Relaxed structures from a DFT study of interstitial H in amorphous In-Zn oxide (In:Zn = 1:5)

They can include metastable forms and reference structures, such as a clean host or a free molecule. Learned potentials proposed many of the starting structures, and made any amorphous part.

A periodic cell (In12O78Zn60), relaxed in r2SCAN:
150
Lattice="12.2896 0 0 0 12.2896 0 0 0 12.2896" pbc="T T T"
Zn 5.646 0.122 0.205
O 3.761 0.526 0.301
Zn 6.882 3.268 0.286
O 0.835 8.031 0.296
O 0.348 1.73 0.547
Zn 11.255 8.788 0.539
O 10.511 6.933 0.6
O 7.117 1.297 0.664
O 9.188 9.546 0.66
O 10.155 0.441 0.791
Zn 2.488 5.074 0.926
O 6.609 7.258 0.945
O 6.53 10.8 1.027
Zn 4.67 7.707 1.204
O 3.075 3.269 1.333
Zn 7.63 8.835 1.434
Zn 2.411 11.89 1.498
O 6.075 4.351 1.608
O 0.716 5.534 1.621
O 11.66 10.434 1.667
Zn 9.787 11.023 1.73
Zn 11.379 1.38 2.029
Zn 1.582 2.264 2.024
O 8.855 5.207 1.965
O 3.349 6.535 2.01
Zn 1.478 7.357 1.961
Zn 7.947 0.676 2.256
Zn 7.023 5.864 2.287
Zn 4.731 3.389 2.463
Zn 10.229 6.71 2.457
O 0.892 0.505 2.64
O 4.849 8.991 2.679
Zn 6.132 10.494 2.875
O 2.944 11.14 3.2
O 10.665 2.489 3.365
Zn 0.355 4.961 3.417
O 1.336 8.6 3.42
O 7.492 9.035 3.355
Zn 12.038 9.737 3.42
O 9.064 11.749 3.375
O 7.956 2.138 3.528
Zn 3.163 9.274 3.487
O 4.566 1.82 3.586
In 9.182 3.92 3.576
O 10.505 8.457 3.648
O 1.237 3.144 3.776
O 10.808 5.556 3.947
Zn 3.497 6.052 3.919
Zn 5.719 8.062 4.115
Zn 9.114 9.835 4.06
Zn 4.171 12.272 4.146
O 4.383 4.405 4.242
O 6.028 11.773 4.299
Zn 1.403 11.956 4.274
O 6.821 6.406 4.366
Zn 6.412 1.523 4.539
Zn 9.364 0.995 4.694
O 1.66 5.747 4.677
Zn 11.967 2.709 4.82
In 3.058 2.759 4.843
O 3.692 7.796 4.936
Zn 10.957 7.258 5.131
Zn 1.728 7.677 5.105
O 0.073 10.789 5.171
O 2.747 0.66 5.365
In 6.136 4.676 5.449
O 8.33 4.047 5.63
O 10.897 1.516 5.9
In 7.763 7.828 5.946
O 6.023 9.056 5.871
O 8.691 9.785 5.949
O 7.912 0.677 6.009
O 5.893 2.647 6.084
In 6.819 11.102 6.208
O 11.581 4.144 6.255
O 0.215 7.536 6.29
Zn 11.726 12.181 6.419
Zn 9.813 5.001 6.468
O 9.561 6.927 6.453
O 2.234 3.472 6.619
In 0.975 5.301 6.625
Zn 4.252 8.747 6.643
Zn 0.542 9.475 6.604
O 2.562 9.805 6.721
O 5.114 5.62 6.978
Zn 2.75 11.793 6.989
O 4.871 11.829 7.111
In 7.805 2.423 7.224
Zn 5.015 1.428 7.383
O 1.044 0.526 7.592
Zn 11.105 2.703 7.566
Zn 3.678 4.563 7.609
Zn 9.412 10.219 7.695
O 10.633 11.65 7.945
O 7.367 7.335 8.022
O 2.213 5.726 8.19
O 7.481 10.669 8.231
In 1.99 2.241 8.413
O 4.06 2.78 8.463
O 9.977 5.01 8.482
Zn 6.239 5.803 8.524
O 0.379 9.817 8.505
O 9.477 2.32 8.563
O 7.107 4.058 8.639
O 4.764 9.048 8.595
O 6.577 1.388 8.672
Zn 2.338 9.581 8.709
Zn 6.713 8.98 8.834
O 0.157 3.251 8.943
In 9.26 6.907 8.851
Zn 4.73 11.046 8.934
Zn 0.179 11.674 8.984
O 9.801 8.868 9.136
O 2.835 11.457 9.185
Zn 10 0.607 9.285
Zn 11.592 4.976 9.548
Zn 5.775 2.902 9.556
Zn 7.126 12.1 9.554
Zn 8.721 3.963 9.768
Zn 11.779 8.669 9.761
Zn 1.768 6.425 9.92
O 12.094 6.776 10.073
O 2.378 8.263 10.052
Zn 4.288 7.927 10.17
O 5.487 6.392 10.278
O 11.735 0.586 10.366
O 2.178 1.908 10.542
O 5.583 11.523 10.625
O 8.777 12.067 10.584
O 8.6 5.975 10.69
O 7.237 8.917 10.758
In 9.112 9.968 10.903
Zn 2.777 12.257 10.916
In 0.146 2.56 11.002
Zn 4.451 5.01 11.09
O 11.247 9.994 11.165
O 5.219 3.27 11.336
O 2.621 5.318 11.299
O 11.402 4.39 11.436
Zn 7.115 6.975 11.361
O 8.608 3.243 11.6
Zn 5.786 9.893 11.741
Zn 2.18 9.166 11.814
Zn 8.85 1.305 11.893
Zn 3.531 2.396 11.925
O 4.197 8.811 11.965
Zn 12.188 6.184 12.146
O 1.705 11.072 12.119
In 11.985 11.757 12.203
Zn 9.582 5.108 12.259

A periodic cell (HIn12O78Zn60, net moment 1 μB), relaxed in r2SCAN:
151
Lattice="12.2896 0 0 0 12.2896 0 0 0 12.2896" pbc="T T T"
Zn 9.567 5.117 0.01
Zn 5.823 0.104 0.079
O 3.942 0.517 0.089
Zn 6.87 3.316 0.28
O 0.826 8.048 0.328
O 0.381 1.532 0.61
O 10.495 6.952 0.613
Zn 11.265 8.807 0.558
O 7.132 1.359 0.668
O 9.233 9.582 0.682
O 9.969 0.571 0.913
O 6.594 7.278 0.949
Zn 2.414 5.034 0.952
O 6.55 10.764 0.98
Zn 4.652 7.702 1.228
O 3.028 3.226 1.303
Zn 2.797 11.854 1.349
Zn 7.651 8.848 1.402
O 6.048 4.364 1.62
O 0.666 5.542 1.636
O 11.713 10.506 1.673
Zn 9.841 11.053 1.763
Zn 11.188 1.615 1.969
O 8.823 5.236 1.979
O 3.321 6.52 1.996
Zn 1.43 7.329 2.003
Zn 1.584 2.073 2.143
Zn 8.16 0.805 2.183
H 2.871 1.023 2.257
Zn 7.005 5.879 2.296
Zn 4.679 3.401 2.441
Zn 10.197 6.761 2.471
O 4.811 9.047 2.673
Zn 6.17 10.52 2.837
O 11.006 3.162 3.049
O 2.842 11.157 3.136
O 0.282 0.816 3.214
O 7.466 9.026 3.326
Zn 0.16 4.819 3.379
O 1.311 8.626 3.418
Zn 12.031 9.787 3.448
O 9.054 11.714 3.403
Zn 3.127 9.271 3.48
O 4.669 1.815 3.579
O 8.181 2.118 3.605
O 10.506 8.53 3.645
In 9.232 4.018 3.654
O 1.403 3.183 3.76
Zn 3.399 6.011 3.906
O 10.71 5.713 4.027
Zn 5.696 8.082 4.091
Zn 9.075 9.817 4.063
Zn 4.168 12.261 4.113
O 4.378 4.414 4.233
O 6.009 11.755 4.287
Zn 1.362 11.949 4.257
O 6.802 6.43 4.381
Zn 6.49 1.511 4.51
Zn 12.09 2.364 4.548
O 1.546 5.76 4.606
Zn 9.308 0.807 4.809
In 3.13 2.738 4.866
O 3.654 7.776 4.912
Zn 1.677 7.665 5.091
Zn 10.942 7.347 5.166
O 0.073 10.763 5.215
O 2.765 0.626 5.332
In 6.113 4.702 5.453
O 8.311 4.105 5.672
O 10.868 1.504 5.76
O 5.993 9.03 5.865
In 7.738 7.811 5.97
O 8.657 9.781 5.952
O 7.831 0.66 6.053
O 5.891 2.655 6.052
O 11.56 4.133 6.213
In 6.773 11.065 6.202
O 0.205 7.556 6.321
Zn 11.724 12.2 6.399
Zn 9.853 5.054 6.468
O 9.559 6.98 6.512
O 2.256 3.458 6.616
In 0.958 5.257 6.56
Zn 4.226 8.696 6.632
Zn 0.542 9.469 6.638
O 2.566 9.793 6.726
O 5.091 5.628 6.998
Zn 2.747 11.784 6.973
O 4.876 11.835 7.099
In 7.795 2.467 7.218
Zn 5.03 1.434 7.374
Zn 11.109 2.727 7.477
O 1.026 0.532 7.583
Zn 3.657 4.565 7.626
Zn 9.413 10.216 7.687
O 10.624 11.67 7.923
O 7.364 7.333 8.05
O 2.153 5.685 8.18
O 7.483 10.644 8.217
In 1.967 2.256 8.411
O 9.498 2.325 8.5
O 4.052 2.764 8.469
O 9.991 5.03 8.5
Zn 6.229 5.811 8.535
O 0.384 9.824 8.542
O 7.102 4.071 8.642
O 4.765 9.021 8.588
O 6.582 1.412 8.674
Zn 2.343 9.563 8.709
In 9.279 6.931 8.863
Zn 6.717 8.973 8.864
Zn 4.752 11.021 8.897
O 0.127 3.201 8.964
Zn 0.154 11.681 8.98
O 2.856 11.448 9.124
O 9.825 8.896 9.156
Zn 10.02 0.64 9.27
Zn 7.164 12.103 9.484
Zn 5.767 2.919 9.555
Zn 11.598 4.93 9.575
Zn 8.727 4.011 9.753
Zn 11.799 8.659 9.794
Zn 1.744 6.398 9.91
O 12.074 6.753 10.118
O 2.366 8.238 10.05
Zn 4.278 7.913 10.164
O 5.487 6.394 10.295
O 11.729 0.564 10.412
O 2.17 1.901 10.551
O 5.657 11.457 10.562
O 8.791 12.09 10.568
O 8.617 5.99 10.703
O 7.281 8.906 10.772
Zn 2.8 12.263 10.824
In 9.142 9.992 10.918
In 0.163 2.517 11.063
Zn 4.423 5.044 11.12
O 11.284 10.02 11.191
O 5.219 3.312 11.329
O 2.587 5.303 11.318
Zn 7.122 6.967 11.375
O 11.423 4.331 11.475
O 8.593 3.287 11.576
Zn 5.787 9.847 11.716
Zn 8.816 1.358 11.814
Zn 2.19 9.129 11.826
Zn 3.554 2.412 11.901
O 4.195 8.791 11.965
O 1.825 11.071 12.128
Zn 12.167 6.182 12.165
In 12.086 11.748 12.246

A periodic cell (HIn12O78Zn60, net moment 1 μB), relaxed in HSE06:
151
Lattice="12.2896 0 0 0 12.2896 0 0 0 12.2896" pbc="T T T"
Zn 9.526 5.099 0.03
Zn 5.787 0.08 0.059
O 3.889 0.505 0.184
Zn 6.8 3.308 0.26
O 0.807 8.031 0.345
O 0.358 1.467 0.577
O 10.461 6.947 0.626
Zn 11.245 8.796 0.551
O 7.037 1.361 0.744
O 9.217 9.597 0.671
O 9.88 0.595 0.937
Zn 2.381 5.024 0.959
O 6.577 7.309 0.957
O 6.5 10.75 0.988
O 2.957 3.175 1.337
Zn 4.636 7.71 1.258
Zn 2.864 11.614 1.294
Zn 7.636 8.872 1.402
O 5.927 4.472 1.48
O 0.657 5.555 1.668
O 11.721 10.519 1.651
Zn 9.855 11.053 1.752
Zn 11.171 1.593 1.941
O 8.781 5.215 2.003
O 3.33 6.483 2.033
Zn 1.46 7.335 2.005
Zn 1.473 2.159 2.11
Zn 8.225 0.829 2.181
H 5.529 1.365 2.26
Zn 6.972 5.879 2.277
Zn 4.585 3.547 2.401
Zn 10.156 6.766 2.478
O 4.777 9.067 2.697
Zn 6.17 10.499 2.86
O 10.987 3.161 3.008
O 5.091 1.694 3.058
O 2.911 11.292 3.133
O 0.329 0.846 3.17
O 7.45 9.007 3.334
Zn 0.136 4.863 3.414
O 1.342 8.665 3.403
Zn 12.034 9.798 3.441
O 9.092 11.686 3.418
Zn 3.128 9.356 3.546
O 8.275 2.105 3.619
O 10.509 8.547 3.641
In 9.247 4.026 3.672
O 1.333 3.224 3.766
Zn 3.4 6.001 3.947
O 10.687 5.719 4.024
Zn 4.25 0.098 4.082
Zn 5.671 8.074 4.101
Zn 9.055 9.805 4.08
O 4.312 4.287 4.237
Zn 1.406 12.026 4.241
O 6.032 11.753 4.313
O 6.73 6.389 4.383
Zn 6.652 1.451 4.54
Zn 12.029 2.332 4.488
O 1.563 5.736 4.677
Zn 9.35 0.767 4.829
O 3.648 7.766 4.929
In 2.915 2.906 5.003
Zn 1.663 7.658 5.05
Zn 10.883 7.355 5.17
O 0.138 10.811 5.183
O 2.888 0.812 5.251
In 6.101 4.651 5.461
O 8.271 4.076 5.682
O 10.889 1.513 5.779
O 5.866 2.586 5.948
O 5.98 9.027 5.873
In 7.697 7.796 5.983
O 8.629 9.756 5.966
O 7.866 0.628 6.081
In 6.765 11.045 6.22
O 11.496 4.215 6.271
O 0.182 7.585 6.28
Zn 11.741 12.202 6.396
Zn 9.764 5.059 6.522
O 9.511 6.982 6.515
In 0.855 5.366 6.634
Zn 4.213 8.694 6.642
Zn 0.554 9.49 6.613
O 2.085 3.529 6.737
O 2.567 9.818 6.702
O 5.058 5.551 6.984
Zn 2.773 11.796 6.953
O 4.843 11.822 7.083
In 7.781 2.441 7.23
Zn 5 1.436 7.313
O 1.088 0.516 7.533
Zn 11.085 2.762 7.482
Zn 3.57 4.607 7.68
Zn 9.401 10.205 7.69
O 10.635 11.653 7.906
O 7.327 7.315 8.056
O 2.125 5.792 8.182
O 7.461 10.639 8.218
O 3.997 2.753 8.41
In 1.924 2.243 8.452
O 9.476 2.308 8.499
O 9.932 5.041 8.547
Zn 6.191 5.788 8.526
O 0.374 9.8 8.522
O 6.534 1.392 8.634
O 7.055 4.039 8.627
O 4.746 9.019 8.596
Zn 2.33 9.564 8.702
In 9.216 6.929 8.907
Zn 6.698 8.967 8.866
Zn 4.719 11.016 8.892
Zn 0.178 11.665 8.946
O 0.088 3.181 9.003
O 2.833 11.442 9.146
O 9.795 8.878 9.165
Zn 10.02 0.618 9.258
Zn 5.692 2.893 9.512
Zn 7.136 12.102 9.475
Zn 11.533 4.914 9.629
Zn 8.662 4.001 9.764
Zn 11.776 8.636 9.774
Zn 1.728 6.382 9.959
O 2.356 8.225 10.032
O 12.059 6.729 10.148
Zn 4.26 7.895 10.164
O 5.466 6.375 10.294
O 11.735 0.523 10.393
O 2.137 1.886 10.565
O 5.625 11.462 10.561
O 8.765 12.089 10.558
O 8.572 5.979 10.731
O 7.271 8.912 10.769
Zn 2.803 12.266 10.844
In 9.127 9.994 10.917
In 0.115 2.482 11.063
Zn 4.46 5.034 11.201
O 11.264 9.995 11.182
O 5.165 3.249 11.301
O 2.611 5.294 11.346
Zn 7.081 6.976 11.385
O 11.389 4.292 11.516
O 8.526 3.264 11.579
Zn 5.77 9.834 11.708
Zn 8.732 1.344 11.817
Zn 2.169 9.068 11.797
Zn 3.503 2.393 11.923
O 4.179 8.772 11.974
O 1.823 11.011 12.079
Zn 12.128 6.169 12.203
In 12.113 11.696 12.206

A periodic cell (HIn12O78Zn60, charge -1), relaxed in r2SCAN:
151
Lattice="12.2896 0 0 0 12.2896 0 0 0 12.2896" pbc="T T T"
Zn 9.586 5.123 0.012
Zn 5.821 0.101 0.086
O 3.959 0.532 0.096
Zn 6.904 3.313 0.288
O 0.845 8.043 0.317
O 0.363 1.557 0.648
O 10.522 6.956 0.614
Zn 11.286 8.81 0.57
O 7.158 1.345 0.653
O 9.241 9.584 0.695
O 10.02 0.537 0.89
Zn 2.466 5.114 0.897
O 6.598 7.279 0.942
O 6.55 10.754 0.987
O 3.124 3.337 1.238
Zn 4.66 7.729 1.228
Zn 7.652 8.857 1.403
Zn 2.741 11.929 1.381
O 0.694 5.524 1.616
O 6.128 4.325 1.676
O 11.737 10.486 1.679
Zn 9.874 11.048 1.796
Zn 1.659 2.237 1.99
O 8.843 5.265 1.972
O 3.33 6.554 1.999
Zn 1.411 7.325 2.008
Zn 11.213 1.554 2.054
Zn 8.14 0.778 2.184
Zn 7.021 5.895 2.298
H 2.483 0.921 2.405
Zn 4.71 3.388 2.448
Zn 10.21 6.777 2.475
O 4.807 9.032 2.692
Zn 6.157 10.502 2.846
O 11.006 3.201 3.027
O 2.817 11.106 3.177
Zn 0.142 4.777 3.345
O 7.46 8.998 3.33
O 1.284 8.594 3.426
O 8.986 11.69 3.388
O 12.042 0.611 3.547
Zn 3.114 9.256 3.517
Zn 12.045 9.829 3.492
O 4.703 1.813 3.595
O 8.205 2.104 3.596
In 9.225 4.019 3.637
O 10.514 8.54 3.649
O 1.344 3.08 3.725
Zn 3.4 6 3.889
O 10.712 5.724 4.032
Zn 4.139 12.264 4.046
Zn 5.685 8.064 4.102
Zn 9.067 9.801 4.06
Zn 1.31 12.031 4.128
O 4.365 4.401 4.238
O 5.984 11.739 4.287
O 6.801 6.42 4.387
Zn 6.501 1.497 4.508
Zn 12 2.346 4.581
O 1.544 5.708 4.574
Zn 9.345 0.78 4.786
In 3.095 2.713 4.822
O 3.642 7.75 4.932
Zn 1.662 7.621 5.072
Zn 10.954 7.355 5.165
O 2.731 0.624 5.284
O 0.101 10.712 5.266
In 6.113 4.687 5.447
O 8.323 4.109 5.661
O 10.779 1.547 5.887
O 5.99 9.019 5.871
O 8.654 9.777 5.95
O 7.838 0.645 6.031
In 7.74 7.809 5.968
O 5.931 2.656 6.065
O 11.566 4.127 6.217
In 6.762 11.064 6.193
O 0.218 7.514 6.333
Zn 11.71 12.203 6.322
Zn 9.867 5.058 6.45
In 0.966 5.238 6.543
O 9.566 6.984 6.511
O 2.271 3.443 6.603
Zn 4.224 8.688 6.644
Zn 0.566 9.435 6.656
O 2.586 9.79 6.754
Zn 2.732 11.784 6.91
O 5.102 5.623 6.995
O 4.863 11.846 7.09
In 7.83 2.452 7.202
Zn 5.04 1.443 7.362
Zn 11.107 2.732 7.514
O 1.033 0.541 7.557
Zn 3.666 4.554 7.606
Zn 9.418 10.226 7.681
O 10.637 11.672 7.908
O 7.375 7.34 8.051
O 2.168 5.691 8.151
O 7.486 10.65 8.205
In 1.979 2.242 8.412
O 4.063 2.766 8.474
O 10.007 5.033 8.492
Zn 6.245 5.811 8.528
O 9.487 2.336 8.555
O 7.125 4.077 8.631
O 4.777 9.034 8.598
O 0.391 9.827 8.553
O 6.598 1.408 8.658
Zn 2.353 9.608 8.732
In 9.292 6.932 8.858
Zn 6.725 8.982 8.865
Zn 4.745 11.042 8.891
Zn 0.164 11.697 8.945
O 0.143 3.205 8.969
O 2.857 11.489 9.137
O 9.826 8.901 9.156
Zn 10.032 0.63 9.261
Zn 5.798 2.921 9.538
Zn 7.177 12.105 9.481
Zn 11.614 4.935 9.568
Zn 8.744 4 9.754
Zn 11.801 8.672 9.801
Zn 1.749 6.435 9.862
O 12.079 6.762 10.103
O 2.373 8.266 10.053
Zn 4.281 7.92 10.167
O 5.502 6.407 10.282
O 11.745 0.571 10.408
O 2.176 1.924 10.567
O 5.673 11.454 10.551
O 8.804 12.086 10.563
O 8.633 5.992 10.703
O 7.293 8.908 10.774
In 9.149 9.993 10.931
Zn 2.819 12.272 10.853
In 0.167 2.519 11.075
Zn 4.434 5.036 11.074
O 11.285 10.019 11.199
O 5.272 3.333 11.314
O 2.613 5.364 11.263
Zn 7.133 6.968 11.37
O 11.439 4.342 11.467
O 8.626 3.286 11.587
Zn 5.795 9.856 11.708
Zn 8.855 1.351 11.825
Zn 2.195 9.158 11.836
Zn 3.607 2.413 11.888
O 4.201 8.806 11.962
O 1.811 11.094 12.136
Zn 12.189 6.186 12.154
In 12.067 11.759 12.252

A periodic cell (HIn12O78Zn60, charge -1), relaxed in HSE06:
151
Lattice="12.2896 0 0 0 12.2896 0 0 0 12.2896" pbc="T T T"
Zn 9.579 5.118 0.016
Zn 5.821 0.095 0.094
O 3.961 0.535 0.092
Zn 6.877 3.301 0.275
O 0.837 8.051 0.316
O 0.362 1.526 0.631
O 10.518 6.95 0.623
Zn 11.277 8.811 0.566
O 7.143 1.349 0.655
O 9.236 9.601 0.684
O 9.959 0.582 0.93
Zn 2.462 5.113 0.898
O 6.606 7.285 0.945
O 6.524 10.742 0.994
O 3.117 3.335 1.236
Zn 4.667 7.739 1.235
Zn 7.641 8.883 1.4
Zn 2.758 11.917 1.376
O 0.694 5.528 1.615
O 6.108 4.33 1.658
O 11.734 10.5 1.664
Zn 9.878 11.065 1.783
Zn 11.226 1.554 2.043
Zn 1.662 2.222 1.985
O 8.842 5.251 1.999
O 3.336 6.552 2
Zn 1.425 7.325 1.992
Zn 8.193 0.828 2.175
Zn 7.023 5.883 2.278
H 2.498 0.912 2.417
Zn 4.699 3.4 2.456
Zn 10.203 6.773 2.485
O 4.815 9.022 2.707
Zn 6.159 10.497 2.863
O 11.004 3.195 3.031
O 2.849 11.108 3.176
Zn 0.145 4.773 3.34
O 7.465 9.001 3.33
O 1.297 8.597 3.412
O 9.006 11.688 3.393
O 12.086 0.606 3.51
Zn 3.125 9.257 3.53
Zn 12.049 9.819 3.481
O 4.698 1.832 3.614
O 8.208 2.12 3.609
O 10.514 8.546 3.647
O 1.353 3.078 3.719
In 9.244 4.023 3.659
Zn 3.404 6.002 3.893
O 10.716 5.719 4.034
Zn 5.7 8.067 4.115
Zn 9.063 9.807 4.067
Zn 1.339 12.028 4.128
Zn 4.146 12.283 4.06
O 4.368 4.403 4.255
O 5.989 11.745 4.297
O 6.803 6.422 4.417
Zn 6.506 1.502 4.514
Zn 12.012 2.313 4.55
O 1.548 5.699 4.578
Zn 9.331 0.783 4.795
In 3.087 2.718 4.818
O 3.64 7.75 4.938
Zn 1.659 7.61 5.048
Zn 10.942 7.351 5.165
O 2.738 0.637 5.297
O 0.121 10.717 5.257
In 6.113 4.69 5.457
O 8.324 4.111 5.663
O 10.803 1.534 5.869
O 5.998 9.025 5.88
O 7.835 0.647 6.045
In 7.738 7.813 5.982
O 8.645 9.771 5.955
O 5.948 2.667 6.069
O 11.552 4.154 6.245
In 6.763 11.068 6.195
O 0.222 7.522 6.311
Zn 11.728 12.197 6.327
Zn 9.849 5.07 6.476
In 0.961 5.232 6.53
O 9.556 6.994 6.515
O 2.258 3.434 6.592
Zn 4.229 8.695 6.643
Zn 0.575 9.434 6.651
O 2.589 9.789 6.76
Zn 2.739 11.781 6.918
O 5.103 5.602 7.005
O 4.871 11.847 7.091
In 7.824 2.454 7.207
Zn 5.052 1.445 7.353
Zn 11.108 2.728 7.498
O 1.044 0.542 7.571
Zn 3.648 4.548 7.59
Zn 9.412 10.225 7.684
O 10.642 11.667 7.903
O 2.141 5.666 8.142
O 7.379 7.34 8.055
O 7.482 10.656 8.198
In 1.967 2.25 8.408
O 9.486 2.332 8.532
O 4.042 2.753 8.456
O 9.992 5.05 8.513
Zn 6.248 5.812 8.529
O 0.385 9.819 8.55
O 7.119 4.074 8.631
O 4.786 9.033 8.601
O 6.599 1.412 8.656
Zn 2.344 9.611 8.733
In 9.278 6.936 8.876
Zn 6.732 8.987 8.863
Zn 4.741 11.035 8.887
Zn 0.162 11.691 8.941
O 0.136 3.184 8.974
O 2.86 11.48 9.144
O 9.815 8.895 9.167
Zn 10.035 0.628 9.251
Zn 5.776 2.92 9.517
Zn 7.173 12.105 9.478
Zn 11.601 4.92 9.58
Zn 8.729 4.007 9.753
Zn 11.794 8.663 9.797
Zn 1.749 6.429 9.854
O 2.377 8.258 10.042
O 12.082 6.749 10.108
Zn 4.282 7.923 10.164
O 5.502 6.409 10.281
O 11.742 0.555 10.42
O 5.673 11.459 10.547
O 2.167 1.925 10.558
O 8.806 12.087 10.555
O 8.627 6.006 10.711
O 7.3 8.923 10.773
In 9.152 10.002 10.932
Zn 2.821 12.279 10.851
In 0.165 2.498 11.069
Zn 4.439 5.044 11.083
O 11.28 10.019 11.196
O 5.255 3.332 11.294
O 2.621 5.376 11.268
Zn 7.125 6.986 11.367
O 11.446 4.313 11.471
O 8.612 3.295 11.582
Zn 5.79 9.863 11.698
Zn 8.829 1.356 11.819
Zn 2.2 9.141 11.827
Zn 3.599 2.412 11.887
O 4.205 8.799 11.959
O 1.824 11.084 12.129
Zn 12.18 6.184 12.159
In 12.1 11.735 12.241

A periodic cell (HIn12O78Zn60, charge +1), relaxed in r2SCAN:
151
Lattice="12.2896 0 0 0 12.2896 0 0 0 12.2896" pbc="T T T"
Zn 9.544 5.151 0.046
Zn 5.788 0.117 0.108
O 3.884 0.481 0.188
Zn 6.889 3.312 0.294
O 0.816 7.964 0.298
O 0.409 1.558 0.589
Zn 11.231 8.818 0.585
O 7.147 1.345 0.668
O 10.572 6.912 0.664
O 9.213 9.553 0.691
O 10.046 0.511 0.855
Zn 2.509 4.987 0.926
O 6.552 7.266 0.958
O 6.524 10.763 0.983
H 12.28 4.898 1.204
Zn 4.613 7.693 1.233
O 3.039 3.168 1.341
Zn 2.824 11.627 1.303
Zn 7.601 8.853 1.387
O 6.071 4.352 1.638
O 11.708 10.472 1.67
O 0.685 5.295 1.759
Zn 9.83 11.034 1.763
Zn 11.191 1.587 1.952
O 8.834 5.267 2.01
O 3.248 6.49 1.996
Zn 1.425 7.304 1.967
Zn 1.544 2.156 2.128
Zn 8.1 0.764 2.21
Zn 6.998 5.886 2.316
Zn 4.711 3.378 2.459
Zn 10.168 6.782 2.527
O 4.775 9.036 2.669
Zn 6.137 10.514 2.838
O 0.353 0.786 3.118
O 11.013 3.13 3.051
O 2.85 11.207 3.112
O 7.44 9.031 3.313
O 1.292 8.595 3.38
O 9.046 11.718 3.389
Zn 3.101 9.295 3.495
Zn 12.014 9.777 3.455
O 4.655 1.805 3.588
O 8.173 2.112 3.6
Zn 0.143 4.75 3.649
In 9.239 3.998 3.661
O 10.483 8.514 3.66
O 1.414 3.139 3.833
Zn 3.42 6.013 3.938
O 10.711 5.698 4.067
Zn 5.695 8.092 4.091
Zn 9.043 9.811 4.061
Zn 4.178 12.264 4.122
O 4.396 4.417 4.232
O 6.015 11.751 4.286
Zn 1.365 11.961 4.258
O 6.808 6.44 4.383
Zn 6.481 1.518 4.524
Zn 12.121 2.211 4.497
O 1.568 5.755 4.644
Zn 9.293 0.808 4.812
In 3.166 2.733 4.9
O 3.638 7.785 4.904
Zn 1.666 7.671 5.082
Zn 10.928 7.354 5.203
O 0.074 10.765 5.193
O 2.766 0.615 5.332
In 6.136 4.704 5.449
O 10.875 1.492 5.745
O 8.324 4.098 5.677
O 5.984 9.027 5.869
In 7.724 7.81 5.997
O 8.642 9.783 5.951
O 7.826 0.662 6.059
O 5.893 2.665 6.064
In 6.762 11.067 6.207
O 11.576 4.178 6.262
O 0.211 7.569 6.325
Zn 11.715 12.179 6.406
Zn 9.849 5.055 6.493
O 9.55 6.981 6.539
O 2.286 3.47 6.639
In 0.986 5.272 6.615
Zn 4.222 8.692 6.634
Zn 0.559 9.483 6.621
O 2.575 9.805 6.708
O 5.121 5.645 6.985
Zn 2.752 11.793 6.974
O 4.876 11.845 7.102
In 7.804 2.469 7.231
Zn 5.049 1.438 7.39
Zn 11.131 2.712 7.454
O 1.023 0.564 7.565
Zn 3.712 4.557 7.618
Zn 9.386 10.242 7.684
O 10.62 11.673 7.927
O 7.361 7.339 8.077
O 2.232 5.713 8.172
O 7.459 10.65 8.225
In 1.998 2.255 8.411
O 9.523 2.328 8.492
O 4.078 2.772 8.485
O 9.96 5.025 8.532
Zn 6.235 5.808 8.541
O 0.405 9.877 8.513
O 4.747 9.033 8.597
O 6.599 1.412 8.687
O 7.104 4.07 8.671
Zn 2.356 9.578 8.698
In 9.28 6.939 8.88
Zn 6.702 8.978 8.874
Zn 4.748 11.036 8.899
O 0.148 3.209 8.973
Zn 0.18 11.726 8.976
O 2.849 11.469 9.122
O 9.788 8.919 9.153
Zn 10.018 0.643 9.274
Zn 11.593 4.904 9.54
Zn 7.151 12.1 9.508
Zn 5.779 2.906 9.581
Zn 11.752 8.741 9.71
Zn 8.721 4.01 9.779
Zn 1.762 6.403 9.869
O 12.045 6.8 9.914
O 2.353 8.237 10.029
Zn 4.272 7.914 10.164
O 5.467 6.384 10.296
O 11.737 0.586 10.406
O 2.206 1.899 10.549
O 5.62 11.486 10.581
O 8.789 12.09 10.571
O 8.627 6.019 10.747
O 7.247 8.914 10.79
Zn 2.802 12.261 10.838
In 9.115 9.994 10.929
In 0.209 2.535 11.052
Zn 4.405 5.013 11.08
O 11.266 9.995 11.203
O 2.568 5.31 11.312
O 5.219 3.296 11.355
Zn 7.092 6.969 11.38
O 11.554 4.434 11.53
O 8.64 3.295 11.61
Zn 5.745 9.861 11.714
Zn 8.836 1.345 11.832
Zn 2.152 9.11 11.78
Zn 3.566 2.372 11.932
Zn 12.103 6.403 11.858
O 4.157 8.789 11.974
O 1.774 11.03 12.073
In 12.046 11.761 12.241
